Relaxed structures: Fm-3m Al(111) on P6/mmm HfB2(0001)

16 cells of Al(111) on 13 of HfB2(0001), with [1-10] along [7-5-20]; the film is strained by +0.4% and +0.4% in the plane and −0.2% along its normal. The learned potential PET-MAD placed the film on the substrate, for up to three pairs of terminations. DFT then relaxed up to 6 Å on each side of the interface, with the rest of the substrate held and the rest of the film rigid, and the same atoms of each slab alone.

The interface (Al96B104Hf52), relaxed in r2SCAN+rVV10:
252
Lattice="-3.1328 10.8522 0 -7.8319 -8.1392 0 0 0 40.32" pbc="T T F"
B -7.828 -6.333 7.276
B -7.831 -4.525 7.276
B -4.698 -4.525 7.276
B -6.262 -3.62 7.276
B -9.397 -1.812 7.276
B -6.264 -1.812 7.276
B -3.131 -1.812 7.276
B -7.828 -0.907 7.276
B -4.696 -0.907 7.276
B -1.563 -0.907 7.276
B -7.831 0.901 7.276
B -4.698 0.901 7.276
B -1.565 0.901 7.276
B -9.395 1.806 7.276
B -6.262 1.806 7.276
B -3.129 1.806 7.276
B -9.397 3.614 7.276
B -6.264 3.614 7.276
B -3.131 3.614 7.276
B -7.828 4.519 7.276
B -4.696 4.519 7.276
B -1.563 4.519 7.276
B -4.698 6.328 7.276
B -6.262 7.232 7.276
B -3.129 7.232 7.276
B -3.131 9.04 7.276
Hf -6.266 -5.428 8.88
Hf -7.833 -2.715 8.88
Hf -4.7 -2.715 8.88
Hf -9.399 -0.002 8.88
Hf -6.266 -0.002 8.88
Hf -3.133 -0.002 8.88
Hf -0.001 -0.002 8.88
Hf -7.833 2.711 8.88
Hf -4.7 2.711 8.88
Hf -1.567 2.711 8.88
Hf -6.266 5.424 8.88
Hf -3.133 5.424 8.88
Hf -4.7 8.137 8.88
B -7.832 -6.333 10.628
B -7.831 -4.524 10.627
B -4.699 -4.524 10.627
B -6.266 -3.62 10.628
B -9.398 -1.81 10.627
B -6.265 -1.81 10.627
B -3.132 -1.81 10.627
B -7.832 -0.907 10.628
B -4.699 -0.906 10.628
B -1.566 -0.906 10.628
B -7.831 0.903 10.627
B -4.699 0.903 10.627
B -1.566 0.903 10.627
B -9.398 1.807 10.628
B -6.266 1.807 10.628
B -3.133 1.806 10.628
B -9.398 3.616 10.627
B -6.265 3.616 10.627
B -3.132 3.616 10.627
B -7.832 4.52 10.628
B -4.699 4.52 10.628
B -1.566 4.52 10.628
B -4.699 6.329 10.627
B -6.266 7.233 10.628
B -3.133 7.233 10.628
B -3.132 9.042 10.627
Hf -6.266 -5.426 12.348
Hf -7.832 -2.713 12.348
Hf -4.699 -2.713 12.348
Hf -9.398 0 12.348
Hf -6.266 0 12.348
Hf -3.133 0 12.348
Hf 0 0 12.348
Hf -7.832 2.713 12.348
Hf -4.699 2.713 12.348
Hf -1.566 2.713 12.348
Hf -6.266 5.426 12.348
Hf -3.133 5.426 12.348
Hf -4.699 8.139 12.348
B -7.832 -6.33 14.086
B -7.832 -4.522 14.086
B -4.699 -4.522 14.086
B -6.266 -3.617 14.086
B -9.398 -1.809 14.086
B -6.266 -1.809 14.086
B -3.133 -1.809 14.086
B -7.832 -0.904 14.086
B -4.699 -0.904 14.086
B -1.566 -0.904 14.086
B -7.832 0.904 14.086
B -4.699 0.904 14.086
B -1.566 0.904 14.086
B -9.398 1.809 14.086
B -6.266 1.809 14.086
B -3.133 1.809 14.086
B -9.398 3.617 14.086
B -6.266 3.617 14.086
B -3.133 3.617 14.086
B -7.832 4.522 14.086
B -4.699 4.522 14.086
B -1.566 4.522 14.086
B -4.699 6.33 14.086
B -6.266 7.235 14.086
B -3.133 7.235 14.086
B -3.133 9.043 14.086
Hf -7.83 -8.137 15.812
Hf -6.26 -5.424 15.824
Hf -7.833 -2.719 15.824
Hf -4.704 -2.709 15.824
Hf -9.398 -0.003 15.812
Hf -6.269 -0.003 15.818
Hf -3.135 0.001 15.813
Hf -7.83 2.714 15.813
Hf -4.699 2.713 15.815
Hf -1.562 2.711 15.818
Hf -6.266 5.431 15.817
Hf -3.133 5.424 15.814
Hf -4.702 8.141 15.812
B -7.837 0.9 17.549
B -1.561 0.902 17.55
B -6.269 1.809 17.548
B -3.13 1.805 17.548
B -4.697 4.525 17.549
B -4.7 6.336 17.55
B -3.133 9.044 17.527
B -7.816 -6.334 17.568
B -7.822 -4.534 17.575
B -4.693 -4.507 17.573
B -6.266 -3.618 17.59
B -9.409 -1.822 17.556
B -6.283 -1.81 17.575
B -3.14 -1.793 17.555
B -7.844 -0.916 17.567
B -4.71 -0.893 17.563
B -1.57 -0.897 17.551
B -4.706 0.903 17.563
B -9.39 1.808 17.551
B -9.382 3.616 17.555
B -6.263 3.624 17.563
B -3.127 3.612 17.564
B -7.815 4.526 17.563
B -1.571 4.506 17.563
B -6.269 7.25 17.566
B -3.138 7.228 17.552
Hf -9.433 -0.003 19.233
Hf -10.945 2.688 19.233
Hf -4.698 2.712 19.224
Hf -4.689 8.17 19.233
Hf -6.182 -5.463 19.288
Hf -7.905 -2.763 19.286
Hf -4.707 -2.626 19.282
Hf -6.322 0.015 19.275
Hf -3.134 0.028 19.289
Hf -7.807 2.699 19.288
Hf -1.549 2.656 19.276
Hf -3.157 5.41 19.29
Hf -6.227 5.466 19.276
Al -2.707 -1.534 21.63
Al -8.074 0.415 21.648
Al -3.45 1.791 21.63
Al -6.122 2.091 21.623
Al -9.374 3.101 21.624
Al -4.526 4.255 21.626
Al -2.029 6.574 21.628
Al -5.009 6.784 21.648
Al -3.14 9.044 21.58
Al -7.192 -4.917 21.744
Al -4.698 -3.796 21.731
Al -5.01 -0.414 21.674
Al -1.025 0.932 21.651
Al -1.834 4.015 21.674
Al -7.249 4.524 21.672
Al -6.932 -2.178 21.751
Al -8.271 -5.646 24.037
Al -6.261 -3.615 24.037
Al -8.966 -2.874 23.987
Al -4.281 -1.62 23.99
Al -7.027 -0.847 24.034
Al -9.79 -0.186 24
Al -2.357 0.452 23.967
Al -5.057 1.135 24.001
Al -7.85 1.829 23.962
Al -10.595 2.485 24.004
Al -3.146 3.225 24.005
Al -5.903 3.825 24.003
Al -8.676 4.532 23.986
Al -3.901 5.898 23.97
Al -6.63 6.529 24.034
Al -4.674 8.598 24.008
Al -7.044 -6.766 26.308
Al -5.086 -4.732 26.308
Al -7.828 -4.053 26.308
Al -3.128 -2.697 26.308
Al -5.87 -2.018 26.308
Al -8.611 -1.34 26.308
Al -1.17 -0.662 26.308
Al -3.912 0.016 26.308
Al -6.653 0.695 26.308
Al -9.394 1.373 26.308
Al -1.954 2.051 26.308
Al -4.695 2.729 26.308
Al -7.436 3.408 26.308
Al -2.737 4.764 26.308
Al -5.478 5.443 26.308
Al -3.52 7.477 26.308
Al -6.653 -5.184 28.601
Al -4.695 -3.149 28.601
Al -7.436 -2.471 28.601
Al -2.737 -1.114 28.601
Al -5.478 -0.436 28.601
Al -8.219 0.243 28.601
Al -0.779 0.921 28.601
Al -3.52 1.599 28.601
Al -6.261 2.277 28.601
Al -9.002 2.956 28.601
Al -1.562 3.634 28.601
Al -4.303 4.312 28.601
Al -7.044 4.99 28.601
Al -2.345 6.347 28.601
Al -5.086 7.025 28.601
Al -3.128 9.06 28.601
Al -8.218 -5.639 30.89
Al -6.26 -3.604 30.89
Al -9.001 -2.926 30.89
Al -4.302 -1.569 30.89
Al -7.043 -0.891 30.89
Al -9.784 -0.212 30.89
Al -2.344 0.466 30.89
Al -5.085 1.144 30.89
Al -7.826 1.822 30.89
Al -10.568 2.501 30.89
Al -3.127 3.179 30.89
Al -5.868 3.857 30.89
Al -8.61 4.535 30.89
Al -3.91 5.892 30.89
Al -6.652 6.57 30.89
Al -4.694 8.605 30.89
Al -7.048 -6.77 33.203
Al -5.09 -4.736 33.203
Al -7.831 -4.057 33.203
Al -3.132 -2.701 33.203
Al -5.873 -2.023 33.203
Al -8.615 -1.344 33.203
Al -1.174 -0.666 33.203
Al -3.915 0.012 33.203
Al -6.657 0.69 33.203
Al -9.398 1.369 33.203
Al -1.957 2.047 33.203
Al -4.699 2.725 33.203
Al -7.44 3.404 33.203
Al -2.741 4.76 33.203
Al -5.482 5.438 33.203
Al -3.524 7.473 33.203

The strained slab of Fm-3m Al(111) alone (Al96), relaxed in r2SCAN+rVV10:
96
Lattice="-3.1328 10.8522 0 -7.8319 -8.1392 0 0 0 25.6" pbc="T T F"
Al -6.655 -5.195 7.052
Al -4.697 -3.16 7.052
Al -7.438 -2.482 7.052
Al -2.739 -1.125 7.052
Al -5.48 -0.447 7.052
Al -8.221 0.231 7.052
Al -0.781 0.91 7.052
Al -3.522 1.588 7.052
Al -6.263 2.266 7.052
Al -9.004 2.944 7.052
Al -1.564 3.623 7.052
Al -4.305 4.301 7.052
Al -7.046 4.979 7.052
Al -2.347 6.336 7.052
Al -5.088 7.014 7.052
Al -3.13 9.049 7.052
Al -8.224 -5.646 9.365
Al -6.266 -3.611 9.365
Al -9.007 -2.933 9.365
Al -4.308 -1.576 9.365
Al -7.049 -0.898 9.365
Al -9.79 -0.22 9.365
Al -2.35 0.459 9.365
Al -5.091 1.137 9.365
Al -7.832 1.815 9.365
Al -10.573 2.493 9.365
Al -3.133 3.172 9.365
Al -5.874 3.85 9.365
Al -8.615 4.528 9.365
Al -3.916 5.885 9.365
Al -6.657 6.563 9.365
Al -4.699 8.598 9.365
Al -7.054 -6.775 11.654
Al -5.096 -4.74 11.654
Al -7.837 -4.062 11.654
Al -3.138 -2.706 11.654
Al -5.879 -2.027 11.654
Al -8.62 -1.349 11.654
Al -1.18 -0.671 11.654
Al -3.921 0.007 11.654
Al -6.662 0.686 11.654
Al -9.403 1.364 11.654
Al -1.963 2.042 11.654
Al -4.704 2.72 11.654
Al -7.446 3.399 11.654
Al -2.746 4.755 11.654
Al -5.487 5.434 11.654
Al -3.53 7.468 11.654
Al -6.662 -5.193 13.947
Al -4.704 -3.158 13.947
Al -7.446 -2.48 13.947
Al -2.746 -1.123 13.947
Al -5.487 -0.445 13.947
Al -8.229 0.233 13.947
Al -0.788 0.912 13.947
Al -3.53 1.59 13.947
Al -6.271 2.268 13.947
Al -9.012 2.947 13.947
Al -1.572 3.625 13.947
Al -4.313 4.303 13.947
Al -7.054 4.981 13.947
Al -2.355 6.338 13.947
Al -5.096 7.016 13.947
Al -3.138 9.051 13.947
Al -8.228 -5.648 16.235
Al -6.27 -3.613 16.235
Al -9.011 -2.935 16.235
Al -4.312 -1.578 16.235
Al -7.053 -0.9 16.235
Al -9.794 -0.222 16.235
Al -2.354 0.457 16.235
Al -5.095 1.135 16.235
Al -7.836 1.813 16.235
Al -10.577 2.492 16.235
Al -3.137 3.17 16.235
Al -5.878 3.848 16.235
Al -8.619 4.526 16.235
Al -3.92 5.883 16.235
Al -6.661 6.561 16.235
Al -4.703 8.596 16.235
Al -7.058 -6.779 18.548
Al -5.1 -4.745 18.548
Al -7.841 -4.066 18.548
Al -3.142 -2.71 18.548
Al -5.883 -2.032 18.548
Al -8.624 -1.353 18.548
Al -1.184 -0.675 18.548
Al -3.925 0.003 18.548
Al -6.666 0.681 18.548
Al -9.407 1.36 18.548
Al -1.967 2.038 18.548
Al -4.708 2.716 18.548
Al -7.449 3.394 18.548
Al -2.75 4.751 18.548
Al -5.491 5.429 18.548
Al -3.533 7.464 18.548

The interface (Al96B104Hf52), relaxed in r2SCAN+rVV10:
252
Lattice="-3.1328 10.8522 0 -7.8319 -8.1392 0 0 0 40.32" pbc="T T F"
Hf -6.267 -5.425 7.447
Hf -7.834 -2.712 7.447
Hf -4.701 -2.712 7.447
Hf -9.4 0.001 7.447
Hf -6.267 0.001 7.447
Hf -3.135 0.001 7.447
Hf -0.002 0.001 7.447
Hf -7.834 2.714 7.447
Hf -4.701 2.714 7.447
Hf -1.568 2.714 7.447
Hf -6.267 5.427 7.447
Hf -3.135 5.427 7.447
Hf -4.701 8.14 7.447
B -7.834 -6.332 9.162
B -7.835 -4.523 9.162
B -4.702 -4.523 9.162
B -6.268 -3.619 9.162
B -9.401 -1.81 9.162
B -6.268 -1.81 9.162
B -3.135 -1.81 9.162
B -7.834 -0.906 9.162
B -4.702 -0.906 9.162
B -1.569 -0.906 9.162
B -7.835 0.903 9.162
B -4.702 0.903 9.162
B -1.569 0.903 9.162
B -9.401 1.807 9.162
B -6.268 1.807 9.162
B -3.135 1.807 9.162
B -9.401 3.616 9.162
B -6.268 3.616 9.162
B -3.135 3.616 9.162
B -7.834 4.52 9.162
B -4.702 4.52 9.162
B -1.569 4.52 9.162
B -4.702 6.329 9.162
B -6.268 7.233 9.162
B -3.135 7.233 9.162
B -3.135 9.042 9.162
Hf -6.267 -5.426 10.869
Hf -7.833 -2.713 10.869
Hf -4.701 -2.713 10.869
Hf -9.4 0 10.869
Hf -6.267 0 10.869
Hf -3.134 0 10.869
Hf -0.002 0 10.869
Hf -7.833 2.713 10.869
Hf -4.701 2.713 10.869
Hf -1.568 2.713 10.869
Hf -6.267 5.426 10.869
Hf -3.134 5.426 10.869
Hf -4.701 8.139 10.869
B -7.832 -6.33 12.602
B -7.832 -4.522 12.602
B -4.699 -4.522 12.602
B -6.266 -3.617 12.602
B -9.398 -1.809 12.602
B -6.266 -1.809 12.602
B -3.133 -1.809 12.602
B -7.832 -0.904 12.602
B -4.699 -0.904 12.602
B -1.566 -0.904 12.602
B -7.832 0.904 12.602
B -4.699 0.904 12.602
B -1.566 0.904 12.602
B -9.398 1.809 12.602
B -6.266 1.809 12.602
B -3.133 1.809 12.602
B -9.398 3.617 12.602
B -6.266 3.617 12.602
B -3.133 3.617 12.602
B -7.832 4.522 12.602
B -4.699 4.522 12.602
B -1.566 4.522 12.602
B -4.699 6.33 12.602
B -6.266 7.235 12.602
B -3.133 7.235 12.602
B -3.133 9.043 12.602
Hf -6.266 -5.426 14.34
Hf -7.832 -2.713 14.34
Hf -4.699 -2.713 14.34
Hf -9.398 0 14.34
Hf -6.266 0 14.34
Hf -3.133 0 14.34
Hf 0 0 14.34
Hf -7.832 2.713 14.34
Hf -4.699 2.713 14.34
Hf -1.566 2.713 14.34
Hf -6.266 5.426 14.34
Hf -3.133 5.426 14.34
Hf -4.699 8.139 14.34
B -7.829 -6.33 16.072
B -7.832 -4.526 16.062
B -4.699 -4.527 16.071
B -6.267 -3.62 16.07
B -9.398 -1.807 16.064
B -6.267 -1.809 16.068
B -3.132 -1.809 16.073
B -7.834 -0.903 16.07
B -4.7 -0.902 16.062
B -1.563 -0.903 16.064
B -7.834 0.906 16.074
B -4.704 0.905 16.069
B -1.566 0.904 16.069
B -9.396 1.809 16.069
B -6.267 1.81 16.069
B -3.133 1.811 16.071
B -9.397 3.615 16.075
B -6.269 3.616 16.073
B -3.137 3.617 16.063
B -7.831 4.519 16.07
B -4.7 4.519 16.073
B -1.567 4.522 16.078
B -4.7 6.33 16.069
B -6.265 7.231 16.064
B -3.131 7.234 16.073
B -3.13 9.046 16.073
Hf -6.272 -5.432 17.804
Hf -7.829 -2.717 17.795
Hf -4.7 -2.716 17.787
Hf -9.391 -0.002 17.808
Hf -6.261 0.001 17.799
Hf -3.134 0.001 17.789
Hf -7.833 2.714 17.812
Hf -4.703 2.719 17.807
Hf -1.571 2.709 17.799
Hf -6.27 5.429 17.805
Hf -3.133 5.429 17.801
Hf -4.696 8.138 17.794
Hf -3.134 10.847 17.806
B -4.699 -0.918 19.448
B -7.83 -4.516 19.46
B -4.679 -4.509 19.548
B -6.259 -3.62 19.523
B -9.401 -1.814 19.461
B -6.26 -1.819 19.523
B -7.84 -0.927 19.542
B -1.582 -0.896 19.463
B -4.703 0.879 19.535
B -1.58 0.905 19.523
B -6.262 1.785 19.542
B -3.138 1.807 19.534
B -3.131 3.613 19.457
B -7.817 4.53 19.545
B -4.696 6.341 19.52
B -6.257 7.242 19.459
B -3.133 7.237 19.546
B -7.84 -6.312 19.556
B -3.138 -1.807 19.557
B -7.844 0.887 19.57
B -9.415 1.812 19.55
B -9.401 3.635 19.576
B -6.253 3.61 19.567
B -4.682 4.52 19.566
B -1.565 4.52 19.593
B -3.157 9.057 19.552
Al -7.846 2.672 21.188
Al -7.461 -7.45 21.547
Al -9.877 0.658 21.543
Al -5.444 -5.434 21.55
Al -8.225 -4.773 21.588
Al -3.524 -3.445 21.607
Al -6.268 -2.763 21.639
Al -9.058 -2.08 21.596
Al -1.613 -1.392 21.6
Al -4.343 -0.776 21.596
Al -7.115 -0.086 21.561
Al -2.382 1.276 21.636
Al -5.114 1.895 21.561
Al -3.156 3.981 21.596
Al -5.861 4.658 21.577
Al -3.965 6.734 21.645
Al -7.056 -5.929 23.831
Al -8.637 -0.506 23.842
Al -6.709 1.54 23.79
Al -9.391 2.225 23.764
Al -7.463 4.218 23.777
Al -5.11 -3.919 23.875
Al -7.861 -3.224 23.872
Al -3.158 -1.87 23.882
Al -5.916 -1.198 23.881
Al -1.182 0.181 23.86
Al -3.963 0.851 23.878
Al -1.981 2.901 23.867
Al -4.727 3.569 23.851
Al -2.751 5.601 23.866
Al -5.498 6.269 23.87
Al -3.526 8.321 23.864
Al -6.673 -4.335 26.162
Al -4.715 -2.3 26.162
Al -7.457 -1.622 26.162
Al -2.757 -0.266 26.162
Al -5.499 0.413 26.162
Al -8.24 1.091 26.162
Al -0.799 1.769 26.162
Al -3.541 2.448 26.162
Al -6.282 3.126 26.162
Al -9.023 3.804 26.162
Al -1.583 4.482 26.162
Al -4.324 5.161 26.162
Al -7.065 5.839 26.162
Al -2.366 7.195 26.162
Al -5.107 7.874 26.162
Al -3.149 9.908 26.162
Al -7.457 -7.5 28.454
Al -5.498 -5.466 28.454
Al -8.24 -4.787 28.454
Al -3.541 -3.431 28.454
Al -6.282 -2.752 28.454
Al -9.023 -2.074 28.454
Al -1.583 -1.396 28.454
Al -4.324 -0.718 28.454
Al -7.065 -0.039 28.454
Al -9.806 0.639 28.454
Al -2.366 1.317 28.454
Al -5.107 1.995 28.454
Al -7.848 2.674 28.454
Al -3.149 4.03 28.454
Al -5.89 4.708 28.454
Al -3.932 6.743 28.454
Al -7.064 -5.921 30.743
Al -5.106 -3.886 30.743
Al -7.847 -3.207 30.743
Al -3.148 -1.851 30.743
Al -5.889 -1.173 30.743
Al -8.63 -0.494 30.743
Al -1.19 0.184 30.743
Al -3.931 0.862 30.743
Al -6.672 1.54 30.743
Al -9.413 2.219 30.743
Al -1.973 2.897 30.743
Al -4.714 3.575 30.743
Al -7.455 4.253 30.743
Al -2.756 5.61 30.743
Al -5.497 6.288 30.743
Al -3.539 8.323 30.743
Al -6.677 -4.339 33.056
Al -4.719 -2.305 33.056
Al -7.46 -1.626 33.056
Al -2.761 -0.27 33.056
Al -5.502 0.409 33.056
Al -8.244 1.087 33.056
Al -0.803 1.765 33.056
Al -3.544 2.443 33.056
Al -6.286 3.122 33.056
Al -9.027 3.8 33.056
Al -1.586 4.478 33.056
Al -4.328 5.156 33.056
Al -7.069 5.835 33.056
Al -2.37 7.191 33.056
Al -5.111 7.869 33.056
Al -3.153 9.904 33.056
